Relaxed structures from a DFT study of these cases:
- a 2-atom Ag cluster on 4H-SiC(0001), with one H on each top Si atom
- a single Ag adatom on 4H-SiC(0001), with one H on each top Si atom
- a 3-atom Ag cluster on 4H-SiC(0001), with one H on each top Si atom
- a 4-atom Ag cluster on 4H-SiC(0001), with one H on each top Si atom
- a 5-atom Ag cluster on 4H-SiC(0001), with one H on each top Si atom
- a 6-atom Ag cluster on 4H-SiC(0001), with one H on each top Si atom

They can include metastable forms and reference structures, such as a clean host or a free molecule. Learned potentials proposed many of the starting structures, and made any amorphous part.

A slab (AgC48H24Si48, net moment 1 μB), relaxed in r2SCAN+rVV10 with the first 36 atoms held:
121
Lattice="10.6518 0 0 -5.3259 9.2248 0 0 0 29.3" pbc="T T F"
H 0 0 2
H 5.326 0 2
H 2.663 1.537 2
H 7.989 1.537 2
H 0 3.075 2
H 5.326 3.075 2
H -2.663 4.612 2
H 2.663 4.612 2
H 0 6.15 2
H 5.326 6.15 2
H -2.663 7.687 2
H 2.663 7.687 2
C 0 0 3.098
C 5.326 0 3.098
C 2.663 1.537 3.098
C 7.989 1.537 3.098
C 0 3.075 3.098
C 5.326 3.075 3.098
C -2.663 4.612 3.098
C 2.663 4.612 3.098
C 0 6.15 3.098
C 5.326 6.15 3.098
C -2.663 7.687 3.098
C 2.663 7.687 3.098
Si 3.551 0 3.729
Si 8.876 0 3.729
Si 0.888 1.537 3.729
Si 6.214 1.537 3.729
Si -1.775 3.075 3.729
Si 3.551 3.075 3.729
Si 0.888 4.612 3.729
Si 6.214 4.612 3.729
Si -1.775 6.15 3.729
Si 3.551 6.15 3.729
Si -4.438 7.687 3.729
Si 0.888 7.687 3.729
C 3.55 -0.001 5.618
C 8.877 -0.001 5.618
C 0.887 1.537 5.618
C 6.213 1.537 5.618
C -1.775 3.074 5.618
C 3.55 3.074 5.618
C 0.887 4.612 5.618
C 6.213 4.612 5.618
C -1.776 6.149 5.618
C 3.551 6.149 5.618
C -4.439 7.686 5.618
C 0.887 7.687 5.618
Si 2.662 1.535 6.247
Si 7.988 1.535 6.247
Si -0.001 3.073 6.248
Si 5.325 3.073 6.247
Si 2.662 4.611 6.247
Si 7.988 4.61 6.247
Si 0 6.148 6.247
Si 5.325 6.148 6.247
Si -2.664 7.685 6.246
Si 2.662 7.686 6.247
Si -0.001 9.223 6.247
Si 5.325 9.222 6.247
C 2.662 1.535 8.132
C 7.988 1.534 8.133
C -0.002 3.071 8.133
C 5.324 3.072 8.132
C 2.661 4.609 8.133
C 7.988 4.609 8.132
C -0.002 6.147 8.132
C 5.324 6.147 8.133
C -2.665 7.685 8.132
C 2.661 7.685 8.133
C -0.002 9.222 8.133
C 5.324 9.222 8.132
Si 4.436 1.534 8.77
Si 9.762 1.533 8.77
Si 1.773 3.071 8.77
Si 7.098 3.07 8.768
Si -0.889 4.608 8.768
Si 4.436 4.609 8.77
Si 1.774 6.146 8.769
Si 7.099 6.146 8.767
Si -0.889 7.684 8.767
Si 4.437 7.683 8.77
Si -3.554 9.223 8.767
Si 1.773 9.221 8.77
C 1.772 0.001 10.659
C 4.437 1.535 10.664
C 9.763 1.535 10.664
C 1.774 3.073 10.664
C 7.098 3.07 10.66
C -0.888 4.609 10.662
C 4.438 4.61 10.664
C 1.777 6.147 10.662
C 7.1 6.147 10.662
C -0.888 7.685 10.662
C 4.437 7.684 10.664
C 1.774 9.222 10.664
Si 2.662 1.536 11.282
Si 7.988 1.535 11.282
Si -0.001 3.073 11.283
Si 5.324 3.073 11.282
Si 2.663 4.611 11.282
Si 7.987 4.607 11.27
Si 0.002 6.148 11.274
Si 5.325 6.148 11.283
Si -2.665 7.689 11.267
Si 2.662 7.685 11.282
Si 0 9.223 11.283
Si 5.325 9.223 11.282
H 2.661 1.53 12.775
H 7.986 1.539 12.774
H -0.006 3.079 12.777
H 5.328 3.074 12.774
H -2.661 4.617 12.776
H 2.66 4.611 12.775
H -0.009 6.147 12.776
H 5.336 6.148 12.777
H -2.661 7.679 12.776
H 2.66 7.684 12.775
H -5.322 9.221 12.775
H -0.006 9.216 12.777
Ag -1.899 6.189 14.294

A slab (AgC48H24Si48, net moment 1 μB), relaxed in r2SCAN+rVV10 with the first 36 atoms held:
121
Lattice="10.6518 0 0 -5.3259 9.2248 0 0 0 29.3" pbc="T T F"
H 0 0 2
H 5.326 0 2
H 2.663 1.537 2
H 7.989 1.537 2
H 0 3.075 2
H 5.326 3.075 2
H -2.663 4.612 2
H 2.663 4.612 2
H 0 6.15 2
H 5.326 6.15 2
H -2.663 7.687 2
H 2.663 7.687 2
C 0 0 3.098
C 5.326 0 3.098
C 2.663 1.537 3.098
C 7.989 1.537 3.098
C 0 3.075 3.098
C 5.326 3.075 3.098
C -2.663 4.612 3.098
C 2.663 4.612 3.098
C 0 6.15 3.098
C 5.326 6.15 3.098
C -2.663 7.687 3.098
C 2.663 7.687 3.098
Si 3.551 0 3.729
Si 8.876 0 3.729
Si 0.888 1.537 3.729
Si 6.214 1.537 3.729
Si -1.775 3.075 3.729
Si 3.551 3.075 3.729
Si 0.888 4.612 3.729
Si 6.214 4.612 3.729
Si -1.775 6.15 3.729
Si 3.551 6.15 3.729
Si -4.438 7.687 3.729
Si 0.888 7.687 3.729
C 3.55 -0.001 5.618
C 0.887 1.536 5.618
C 6.213 1.536 5.618
C -1.776 3.074 5.618
C 3.55 3.074 5.618
C 0.887 4.612 5.618
C 6.213 4.612 5.618
C -1.776 6.149 5.618
C 3.55 6.149 5.618
C -4.438 7.687 5.618
C 0.887 7.686 5.618
C 3.551 9.223 5.618
Si 2.662 1.535 6.247
Si 7.988 1.535 6.247
Si 0 3.073 6.246
Si 5.325 3.073 6.246
Si 2.662 4.611 6.247
Si 7.988 4.61 6.246
Si -0.001 6.148 6.247
Si 5.325 6.148 6.246
Si -2.664 7.685 6.247
Si 2.662 7.685 6.247
Si -0.001 9.222 6.247
Si 5.325 9.222 6.247
C 2.661 1.534 8.133
C 7.988 1.534 8.132
C -0.001 3.072 8.132
C 5.324 3.071 8.132
C 2.662 4.61 8.133
C 7.988 4.61 8.132
C -0.002 6.147 8.133
C 5.324 6.147 8.132
C -2.664 7.684 8.133
C 2.662 7.683 8.133
C -0.002 9.221 8.132
C 5.325 9.221 8.133
Si 4.436 1.532 8.768
Si 9.763 1.533 8.768
Si 1.773 3.071 8.769
Si 7.099 3.071 8.765
Si -0.889 4.608 8.768
Si 4.436 4.609 8.768
Si 1.773 6.145 8.77
Si 7.098 6.147 8.768
Si -0.89 7.683 8.769
Si 4.436 7.683 8.77
Si -3.553 9.221 8.77
Si 1.773 9.22 8.768
C 4.436 1.533 10.661
C 9.765 1.535 10.661
C 1.774 3.072 10.664
C 7.1 3.072 10.66
C -0.887 4.609 10.661
C 4.436 4.611 10.661
C 1.774 6.147 10.664
C 7.099 6.148 10.661
C -0.889 7.685 10.664
C 4.437 7.684 10.664
C -3.552 9.222 10.664
C 1.773 9.22 10.661
Si 2.662 1.535 11.282
Si 7.99 1.533 11.27
Si -0.001 3.073 11.281
Si 5.322 3.073 11.27
Si -2.662 4.612 11.27
Si 2.662 4.61 11.282
Si 0 6.148 11.282
Si 5.325 6.148 11.282
Si -2.664 7.686 11.282
Si 2.662 7.685 11.282
Si -0.001 9.223 11.281
Si 5.326 9.223 11.282
H 5.329 0.004 12.775
H 10.649 0 12.775
H 2.665 1.536 12.775
H 7.979 1.55 12.776
H -0.008 3.072 12.775
H 5.342 3.073 12.776
H 2.665 4.609 12.775
H 7.979 4.594 12.776
H -0.004 6.144 12.775
H 5.328 6.141 12.775
H -2.665 7.681 12.775
H 2.661 7.688 12.775
Ag 7.097 3.069 14.316

A slab (AgC48H24Si48, net moment 1 μB), relaxed in r2SCAN+rVV10 with the first 36 atoms held:
121
Lattice="10.6518 0 0 -5.3259 9.2248 0 0 0 29.3" pbc="T T F"
H 0 0 2
H 5.326 0 2
H 2.663 1.537 2
H 7.989 1.537 2
H 0 3.075 2
H 5.326 3.075 2
H -2.663 4.612 2
H 2.663 4.612 2
H 0 6.15 2
H 5.326 6.15 2
H -2.663 7.687 2
H 2.663 7.687 2
C 0 0 3.098
C 5.326 0 3.098
C 2.663 1.537 3.098
C 7.989 1.537 3.098
C 0 3.075 3.098
C 5.326 3.075 3.098
C -2.663 4.612 3.098
C 2.663 4.612 3.098
C 0 6.15 3.098
C 5.326 6.15 3.098
C -2.663 7.687 3.098
C 2.663 7.687 3.098
Si 3.551 0 3.729
Si 8.876 0 3.729
Si 0.888 1.537 3.729
Si 6.214 1.537 3.729
Si -1.775 3.075 3.729
Si 3.551 3.075 3.729
Si 0.888 4.612 3.729
Si 6.214 4.612 3.729
Si -1.775 6.15 3.729
Si 3.551 6.15 3.729
Si -4.438 7.687 3.729
Si 0.888 7.687 3.729
C 0.888 1.536 5.618
C 6.213 1.536 5.618
C -1.776 3.074 5.618
C 3.55 3.074 5.619
C 0.888 4.612 5.618
C 6.213 4.611 5.618
C -1.775 6.149 5.618
C 3.551 6.149 5.618
C -4.438 7.686 5.618
C 0.887 7.686 5.619
C -1.776 9.224 5.618
C 3.55 9.224 5.618
Si 2.662 1.535 6.246
Si 7.988 1.535 6.246
Si 0 3.073 6.246
Si 5.325 3.072 6.247
Si 2.662 4.61 6.247
Si 7.988 4.61 6.247
Si -0.001 6.147 6.247
Si 5.326 6.148 6.247
Si -2.663 7.685 6.247
Si 2.662 7.685 6.247
Si -0.001 9.222 6.248
Si 5.325 9.223 6.246
C 2.662 1.535 8.132
C 7.987 1.534 8.132
C -0.001 3.072 8.132
C 5.324 3.072 8.133
C 2.662 4.609 8.133
C 7.987 4.609 8.133
C -0.001 6.147 8.133
C 5.325 6.146 8.133
C -2.664 7.683 8.133
C 2.661 7.684 8.133
C -0.002 9.221 8.134
C 5.325 9.221 8.132
Si 4.436 1.533 8.77
Si 9.762 1.534 8.765
Si 1.774 3.071 8.768
Si 7.099 3.071 8.769
Si -0.89 4.609 8.768
Si 4.436 4.608 8.77
Si 1.773 6.146 8.77
Si 7.099 6.145 8.77
Si -0.89 7.683 8.771
Si 4.436 7.681 8.767
Si -3.551 9.221 8.767
Si 1.773 9.22 8.768
C 4.437 1.534 10.665
C 9.764 1.534 10.66
C 1.775 3.072 10.662
C 7.1 3.073 10.662
C -0.89 4.61 10.662
C 4.437 4.609 10.664
C 1.774 6.147 10.665
C 7.1 6.147 10.664
C -0.889 7.684 10.664
C 4.436 7.682 10.66
C -3.549 9.222 10.66
C 1.774 9.22 10.662
Si 2.662 1.536 11.282
Si 7.987 1.535 11.274
Si 0 3.074 11.274
Si 5.325 3.073 11.283
Si 2.663 4.61 11.283
Si 7.988 4.611 11.282
Si -0.001 6.148 11.282
Si 5.325 6.147 11.282
Si -2.663 7.685 11.282
Si 2.662 7.685 11.282
Si -0.001 9.222 11.283
Si 5.327 9.219 11.264
H 10.642 0.013 12.78
H 2.653 1.534 12.776
H 8.008 1.532 12.778
H -0.009 3.053 12.778
H 5.327 3.072 12.776
H 2.66 4.607 12.776
H 7.991 4.606 12.776
H -0.002 6.144 12.776
H 5.324 6.153 12.775
H -2.668 7.689 12.775
H 2.668 7.691 12.776
H 0.002 9.222 12.776
Ag -0.766 1.35 14.341

A slab (AgC48H24Si48, net moment 1 μB), relaxed in r2SCAN+rVV10 with the first 36 atoms held:
121
Lattice="10.6518 0 0 -5.3259 9.2248 0 0 0 29.3" pbc="T T F"
H 0 0 2
H 5.326 0 2
H 2.663 1.537 2
H 7.989 1.537 2
H 0 3.075 2
H 5.326 3.075 2
H -2.663 4.612 2
H 2.663 4.612 2
H 0 6.15 2
H 5.326 6.15 2
H -2.663 7.687 2
H 2.663 7.687 2
C 0 0 3.098
C 5.326 0 3.098
C 2.663 1.537 3.098
C 7.989 1.537 3.098
C 0 3.075 3.098
C 5.326 3.075 3.098
C -2.663 4.612 3.098
C 2.663 4.612 3.098
C 0 6.15 3.098
C 5.326 6.15 3.098
C -2.663 7.687 3.098
C 2.663 7.687 3.098
Si 3.551 0 3.729
Si 8.876 0 3.729
Si 0.888 1.537 3.729
Si 6.214 1.537 3.729
Si -1.775 3.075 3.729
Si 3.551 3.075 3.729
Si 0.888 4.612 3.729
Si 6.214 4.612 3.729
Si -1.775 6.15 3.729
Si 3.551 6.15 3.729
Si -4.438 7.687 3.729
Si 0.888 7.687 3.729
C 3.551 0 5.617
C 8.877 0 5.616
C 0.888 1.537 5.617
C 6.214 1.538 5.617
C -1.775 3.075 5.617
C 3.551 3.075 5.616
C 0.888 4.612 5.617
C 6.214 4.612 5.617
C -1.775 6.15 5.617
C 3.551 6.15 5.617
C -4.438 7.687 5.616
C 0.888 7.687 5.617
Si 0 0 6.245
Si 5.327 0 6.245
Si 2.664 1.538 6.245
Si 7.99 1.537 6.245
Si 0.001 3.075 6.245
Si 5.326 3.075 6.245
Si -2.663 4.613 6.245
Si 2.664 4.612 6.245
Si 0.001 6.15 6.245
Si 5.326 6.15 6.245
Si -2.662 7.688 6.245
Si 2.664 7.688 6.245
C 0 0 8.128
C 5.327 0.001 8.128
C 2.664 1.539 8.128
C 7.99 1.538 8.128
C 0.001 3.075 8.128
C 5.326 3.076 8.128
C -2.662 4.613 8.128
C 2.664 4.612 8.128
C 0.001 6.15 8.128
C 5.326 6.15 8.128
C -2.662 7.688 8.128
C 2.664 7.688 8.128
Si 1.775 0.002 8.761
Si 7.102 0.001 8.764
Si -0.887 1.538 8.764
Si 4.439 1.538 8.764
Si 1.776 3.076 8.764
Si 7.101 3.074 8.761
Si -0.886 4.613 8.761
Si 4.439 4.613 8.764
Si -3.55 6.151 8.76
Si 1.778 6.151 8.761
Si -0.886 7.688 8.761
Si 4.439 7.688 8.764
C 1.774 0.003 10.652
C 7.102 0 10.656
C -0.887 1.538 10.656
C 4.439 1.538 10.655
C 1.775 3.076 10.656
C 7.101 3.073 10.652
C -0.887 4.613 10.654
C 4.439 4.613 10.656
C -3.55 6.15 10.653
C 1.779 6.15 10.652
C -0.887 7.688 10.654
C 4.44 7.688 10.655
Si 0 0 11.273
Si 5.326 0 11.274
Si 2.663 1.538 11.273
Si 7.989 1.537 11.273
Si 0 3.075 11.274
Si 5.326 3.075 11.273
Si 2.664 4.612 11.273
Si 7.988 4.61 11.26
Si 0.003 6.15 11.263
Si 5.327 6.15 11.274
Si -2.664 7.69 11.259
Si 2.664 7.688 11.273
H 0.005 0 12.762
H 2.662 1.534 12.762
H 7.988 1.542 12.762
H -0.003 3.083 12.764
H 5.331 3.076 12.762
H -2.655 4.628 12.77
H 2.662 4.616 12.762
H -0.012 6.151 12.768
H 5.336 6.15 12.764
H -2.654 7.672 12.771
H 2.662 7.685 12.762
H -0.004 9.218 12.764
Ag -1.867 6.181 14.243

A slab (AgC48H24Si48, net moment 1 μB), relaxed in r2SCAN+rVV10 with the first 36 atoms held:
121
Lattice="10.6518 0 0 -5.3259 9.2248 0 0 0 29.3" pbc="T T F"
H 0 0 2
H 5.326 0 2
H 2.663 1.537 2
H 7.989 1.537 2
H 0 3.075 2
H 5.326 3.075 2
H -2.663 4.612 2
H 2.663 4.612 2
H 0 6.15 2
H 5.326 6.15 2
H -2.663 7.687 2
H 2.663 7.687 2
C 0 0 3.098
C 5.326 0 3.098
C 2.663 1.537 3.098
C 7.989 1.537 3.098
C 0 3.075 3.098
C 5.326 3.075 3.098
C -2.663 4.612 3.098
C 2.663 4.612 3.098
C 0 6.15 3.098
C 5.326 6.15 3.098
C -2.663 7.687 3.098
C 2.663 7.687 3.098
Si 3.551 0 3.729
Si 8.876 0 3.729
Si 0.888 1.537 3.729
Si 6.214 1.537 3.729
Si -1.775 3.075 3.729
Si 3.551 3.075 3.729
Si 0.888 4.612 3.729
Si 6.214 4.612 3.729
Si -1.775 6.15 3.729
Si 3.551 6.15 3.729
Si -4.438 7.687 3.729
Si 0.888 7.687 3.729
C 3.551 0 5.617
C 8.877 0 5.617
C 0.888 1.537 5.617
C 6.214 1.538 5.617
C -1.775 3.075 5.617
C 3.551 3.075 5.617
C 0.888 4.612 5.617
C 6.214 4.613 5.617
C 3.551 6.149 5.617
C -1.775 6.15 5.617
C -4.438 7.687 5.617
C 0.888 7.687 5.617
Si 0 -0.001 6.246
Si 5.326 0 6.245
Si 2.663 1.537 6.246
Si 7.99 1.538 6.245
Si 0 3.074 6.246
Si 5.326 3.075 6.245
Si -2.663 4.612 6.246
Si 2.663 4.612 6.246
Si 0 6.149 6.245
Si 5.326 6.149 6.246
Si -2.663 7.687 6.246
Si 2.663 7.687 6.245
C 0 -0.001 8.129
C 5.326 0 8.128
C 2.663 1.537 8.129
C 7.99 1.538 8.128
C 0 3.075 8.13
C 5.327 3.075 8.129
C -2.663 4.613 8.13
C 2.663 4.612 8.13
C -0.001 6.149 8.129
C 5.326 6.149 8.13
C -2.663 7.687 8.13
C 2.663 7.686 8.128
Si 1.775 -0.001 8.765
Si 7.102 0 8.759
Si -0.886 1.537 8.764
Si 4.438 1.538 8.763
Si 1.775 3.074 8.766
Si 7.101 3.075 8.764
Si -0.888 4.612 8.766
Si 4.438 4.612 8.766
Si -3.551 6.149 8.766
Si 1.775 6.149 8.764
Si -0.888 7.686 8.763
Si 4.438 7.687 8.764
C 7.101 -0.001 10.65
C -0.886 1.536 10.656
C 4.438 1.538 10.655
C 1.775 3.074 10.658
C 7.1 3.075 10.656
C -0.888 4.612 10.658
C 4.438 4.612 10.658
C -3.551 6.149 10.658
C 1.774 6.149 10.656
C -0.888 7.684 10.656
C 4.439 7.687 10.656
C -3.55 9.223 10.658
Si 0.001 -0.001 11.276
Si 5.324 -0.001 11.26
Si 2.663 1.537 11.275
Si 7.99 1.538 11.265
Si 0 3.075 11.276
Si 5.326 3.075 11.276
Si -2.663 4.612 11.277
Si 2.663 4.612 11.276
Si 0 6.149 11.277
Si 5.326 6.149 11.277
Si -2.663 7.686 11.277
Si 2.663 7.686 11.265
H 10.647 -0.001 12.766
H 2.667 1.535 12.766
H 7.972 1.512 12.772
H -0.003 3.072 12.766
H 5.328 3.068 12.766
H 2.662 4.615 12.766
H 7.988 4.609 12.767
H 0.002 6.155 12.767
H 5.324 6.152 12.767
H -2.659 7.688 12.767
H 2.647 7.712 12.772
H 0.031 9.224 12.775
Ag 6.968 0.005 14.291

A slab (AgC48H24Si48, net moment 1 μB), relaxed in PBEsol with the first 36 atoms held:
121
Lattice="10.6518 0 0 -5.3259 9.2248 0 0 0 29.3" pbc="T T F"
H 0 0 2
H 5.326 0 2
H 2.663 1.537 2
H 7.989 1.537 2
H 0 3.075 2
H 5.326 3.075 2
H -2.663 4.612 2
H 2.663 4.612 2
H 0 6.15 2
H 5.326 6.15 2
H -2.663 7.687 2
H 2.663 7.687 2
C 0 0 3.098
C 5.326 0 3.098
C 2.663 1.537 3.098
C 7.989 1.537 3.098
C 0 3.075 3.098
C 5.326 3.075 3.098
C -2.663 4.612 3.098
C 2.663 4.612 3.098
C 0 6.15 3.098
C 5.326 6.15 3.098
C -2.663 7.687 3.098
C 2.663 7.687 3.098
Si 3.551 0 3.729
Si 8.876 0 3.729
Si 0.888 1.537 3.729
Si 6.214 1.537 3.729
Si -1.775 3.075 3.729
Si 3.551 3.075 3.729
Si 0.888 4.612 3.729
Si 6.214 4.612 3.729
Si -1.775 6.15 3.729
Si 3.551 6.15 3.729
Si -4.438 7.687 3.729
Si 0.888 7.687 3.729
C 3.551 0 5.618
C 8.877 0 5.617
C 0.888 1.537 5.617
C 6.214 1.537 5.617
C -1.775 3.075 5.618
C 3.551 3.075 5.617
C 0.888 4.612 5.618
C 6.214 4.613 5.618
C -1.775 6.15 5.618
C 3.551 6.15 5.617
C -4.438 7.687 5.618
C 0.888 7.687 5.618
Si 0 0 6.247
Si 5.327 0 6.247
Si 2.664 1.537 6.247
Si 7.99 1.537 6.247
Si 0.001 3.074 6.247
Si 5.326 3.075 6.247
Si -2.663 4.612 6.247
Si 2.663 4.612 6.247
Si 0.001 6.149 6.247
Si 5.325 6.15 6.247
Si -2.663 7.688 6.247
Si 2.663 7.687 6.247
C 5.327 0.001 8.132
C 2.665 1.537 8.131
C 7.99 1.537 8.131
C 0.001 3.074 8.132
C 5.326 3.076 8.131
C -2.663 4.613 8.133
C 2.663 4.611 8.131
C 0 6.15 8.132
C 5.325 6.15 8.132
C -2.663 7.687 8.133
C 2.663 7.688 8.131
C 5.326 9.224 8.131
Si 1.774 0.002 8.764
Si 7.102 0.001 8.767
Si -0.887 1.536 8.767
Si 4.439 1.538 8.767
Si 1.776 3.074 8.767
Si 7.1 3.073 8.764
Si -0.887 4.611 8.764
Si 4.438 4.612 8.767
Si 1.778 6.149 8.764
Si 7.1 6.15 8.764
Si -0.887 7.688 8.764
Si 4.437 7.687 8.767
C 1.774 0.003 10.658
C 7.101 -0.001 10.661
C -0.888 1.538 10.661
C 4.439 1.537 10.661
C 1.775 3.075 10.661
C 7.1 3.071 10.658
C -0.887 4.611 10.66
C 4.439 4.612 10.661
C -3.551 6.15 10.66
C 1.779 6.149 10.658
C -0.887 7.688 10.66
C 4.439 7.687 10.661
Si -0.001 0 11.278
Si 5.327 0.001 11.28
Si 2.663 1.538 11.278
Si 7.989 1.536 11.278
Si 0.001 3.074 11.279
Si 5.325 3.074 11.278
Si 2.664 4.612 11.278
Si 7.988 4.61 11.265
Si 0.003 6.149 11.266
Si 5.325 6.15 11.28
Si -2.664 7.689 11.265
Si 2.664 7.688 11.278
H 0.003 0 12.781
H 2.662 1.535 12.781
H 7.988 1.539 12.781
H -0.004 3.082 12.783
H 5.329 3.075 12.781
H -2.646 4.643 12.803
H 2.662 4.614 12.781
H 5.336 6.15 12.783
H -0.031 6.15 12.801
H -2.646 7.656 12.805
H 2.662 7.685 12.781
H -0.004 9.217 12.784
Ag -1.805 6.159 14.008

A slab (AgC48H24Si48, net moment 1 μB), relaxed in rev-vdW-DF2 with the first 36 atoms held:
121
Lattice="10.6518 0 0 -5.3259 9.2248 0 0 0 29.3" pbc="T T F"
H 0 0 2
H 5.326 0 2
H 2.663 1.537 2
H 7.989 1.537 2
H 0 3.075 2
H 5.326 3.075 2
H -2.663 4.612 2
H 2.663 4.612 2
H 0 6.15 2
H 5.326 6.15 2
H -2.663 7.687 2
H 2.663 7.687 2
C 0 0 3.098
C 5.326 0 3.098
C 2.663 1.537 3.098
C 7.989 1.537 3.098
C 0 3.075 3.098
C 5.326 3.075 3.098
C -2.663 4.612 3.098
C 2.663 4.612 3.098
C 0 6.15 3.098
C 5.326 6.15 3.098
C -2.663 7.687 3.098
C 2.663 7.687 3.098
Si 3.551 0 3.729
Si 8.876 0 3.729
Si 0.888 1.537 3.729
Si 6.214 1.537 3.729
Si -1.775 3.075 3.729
Si 3.551 3.075 3.729
Si 0.888 4.612 3.729
Si 6.214 4.612 3.729
Si -1.775 6.15 3.729
Si 3.551 6.15 3.729
Si -4.438 7.687 3.729
Si 0.888 7.687 3.729
C 3.551 0 5.624
C 8.877 0 5.624
C 0.888 1.537 5.624
C 6.214 1.538 5.624
C -1.775 3.075 5.624
C 3.551 3.075 5.624
C 0.888 4.612 5.624
C 6.214 4.612 5.624
C -1.775 6.15 5.624
C 3.551 6.15 5.624
C -4.438 7.687 5.624
C 0.888 7.687 5.624
Si 0 -0.001 6.26
Si 5.326 0 6.259
Si 2.663 1.537 6.26
Si 7.989 1.537 6.26
Si 0.001 3.074 6.259
Si 5.326 3.075 6.26
Si -2.663 4.612 6.259
Si 2.663 4.612 6.26
Si 0 6.149 6.259
Si 5.326 6.149 6.259
Si -2.663 7.687 6.259
Si 2.663 7.687 6.26
C 5.327 0 8.15
C 0.001 3.074 8.15
C -2.663 4.612 8.149
C 0 6.149 8.15
C 5.325 6.149 8.15
C -2.663 7.687 8.149
C 0 -0.001 8.15
C 2.663 1.537 8.15
C 7.989 1.537 8.15
C 5.326 3.075 8.15
C 2.663 4.612 8.15
C 2.663 7.687 8.15
Si 1.775 0 8.789
Si 7.101 0 8.791
Si -0.887 1.537 8.791
Si 4.438 1.537 8.791
Si 1.775 3.074 8.791
Si 7.101 3.074 8.789
Si -0.887 4.611 8.788
Si 4.438 4.612 8.791
Si 1.776 6.149 8.79
Si 7.1 6.149 8.787
Si -0.887 7.688 8.788
Si 4.438 7.687 8.791
C 1.774 0.002 10.689
C 7.101 -0.001 10.691
C -0.888 1.537 10.691
C 4.438 1.537 10.691
C 1.775 3.075 10.691
C 7.1 3.072 10.689
C -0.887 4.611 10.688
C 4.439 4.612 10.691
C 1.778 6.149 10.689
C 7.1 6.149 10.687
C -0.887 7.688 10.688
C 4.439 7.687 10.691
Si 0 0 11.316
Si 5.326 0 11.316
Si 2.663 1.538 11.316
Si 7.989 1.537 11.316
Si 0 3.074 11.317
Si 5.326 3.075 11.316
Si -2.663 4.611 11.304
Si 2.663 4.612 11.316
Si 0.002 6.15 11.306
Si 5.326 6.15 11.316
Si -2.663 7.688 11.303
Si 2.663 7.687 11.316
H 2.662 1.534 12.816
H 7.988 1.541 12.816
H -0.002 3.078 12.817
H 5.329 3.076 12.816
H -2.646 4.646 12.825
H 2.661 4.614 12.816
H 5.332 6.15 12.816
H -0.032 6.15 12.823
H -2.644 7.651 12.826
H 2.661 7.684 12.816
H -5.322 9.223 12.816
H -0.003 9.22 12.816
Ag -1.859 6.177 14.392

A slab (Ag2C48H24Si48), relaxed in r2SCAN+rVV10 with the first 36 atoms held:
122
Lattice="10.6518 0 0 -5.3259 9.2248 0 0 0 29.3" pbc="T T F"
H 0 0 2
H 5.326 0 2
H 2.663 1.537 2
H 7.989 1.537 2
H 0 3.075 2
H 5.326 3.075 2
H -2.663 4.612 2
H 2.663 4.612 2
H 0 6.15 2
H 5.326 6.15 2
H -2.663 7.687 2
H 2.663 7.687 2
C 0 0 3.098
C 5.326 0 3.098
C 2.663 1.537 3.098
C 7.989 1.537 3.098
C 0 3.075 3.098
C 5.326 3.075 3.098
C -2.663 4.612 3.098
C 2.663 4.612 3.098
C 0 6.15 3.098
C 5.326 6.15 3.098
C -2.663 7.687 3.098
C 2.663 7.687 3.098
Si 3.551 0 3.729
Si 8.876 0 3.729
Si 0.888 1.537 3.729
Si 6.214 1.537 3.729
Si -1.775 3.075 3.729
Si 3.551 3.075 3.729
Si 0.888 4.612 3.729
Si 6.214 4.612 3.729
Si -1.775 6.15 3.729
Si 3.551 6.15 3.729
Si -4.438 7.687 3.729
Si 0.888 7.687 3.729
C 3.551 -0.001 5.617
C 8.876 -0.001 5.617
C 0.888 1.537 5.617
C 6.213 1.536 5.617
C -1.775 3.074 5.617
C 3.551 3.075 5.617
C 0.888 4.611 5.617
C 6.214 4.611 5.617
C -1.775 6.149 5.617
C 3.551 6.149 5.617
C -4.438 7.687 5.617
C 0.887 7.686 5.617
Si 2.662 1.536 6.246
Si 7.988 1.536 6.246
Si -0.001 3.073 6.246
Si 5.326 3.073 6.246
Si 2.662 4.611 6.246
Si 7.989 4.61 6.245
Si -0.001 6.147 6.246
Si 5.326 6.148 6.244
Si -2.663 7.686 6.245
Si 2.662 7.685 6.245
Si -0.001 9.223 6.246
Si 5.325 9.224 6.245
C 2.662 1.535 8.131
C 7.987 1.534 8.131
C -0.001 3.072 8.131
C 5.325 3.071 8.13
C 2.662 4.609 8.131
C 7.988 4.609 8.13
C -0.001 6.146 8.131
C 5.325 6.147 8.129
C -2.664 7.685 8.13
C 2.661 7.684 8.13
C -0.001 9.222 8.131
C 5.325 9.223 8.129
Si 4.437 1.534 8.767
Si 9.762 1.535 8.765
Si 1.774 3.071 8.768
Si 7.1 3.071 8.766
Si -0.889 4.609 8.767
Si 4.436 4.607 8.762
Si 1.774 6.146 8.767
Si 7.101 6.146 8.76
Si -0.889 7.683 8.766
Si 4.436 7.685 8.76
Si -3.552 9.222 8.765
Si 1.773 9.221 8.767
C 4.437 1.535 10.66
C 9.762 1.536 10.657
C 1.775 3.072 10.66
C 7.1 3.072 10.659
C -0.889 4.61 10.66
C 4.436 4.607 10.656
C 1.775 6.147 10.66
C 7.101 6.147 10.654
C -0.887 7.685 10.658
C 4.436 7.685 10.654
C -3.551 9.223 10.658
C 1.774 9.222 10.66
Si 5.325 6.148 11.239
Si -0.001 0.001 11.271
Si 2.663 1.536 11.281
Si 7.988 1.535 11.279
Si 0 3.073 11.279
Si 5.326 3.072 11.278
Si 2.661 4.611 11.278
Si 7.989 4.61 11.277
Si -0.001 6.148 11.278
Si -2.662 7.687 11.271
Si 2.662 7.685 11.278
Si -0.001 9.223 11.279
H 2.659 1.53 12.772
H 7.99 1.535 12.77
H -0.002 3.07 12.769
H 5.324 3.081 12.769
H 2.67 4.613 12.77
H 7.979 4.622 12.77
H -0.002 6.15 12.769
H 5.315 6.129 12.77
H -2.68 7.674 12.77
H 2.678 7.683 12.771
H -0.002 9.22 12.77
H 5.324 9.202 12.77
Ag 5.94 7.265 14.202
Ag -4.23 8.127 16.538
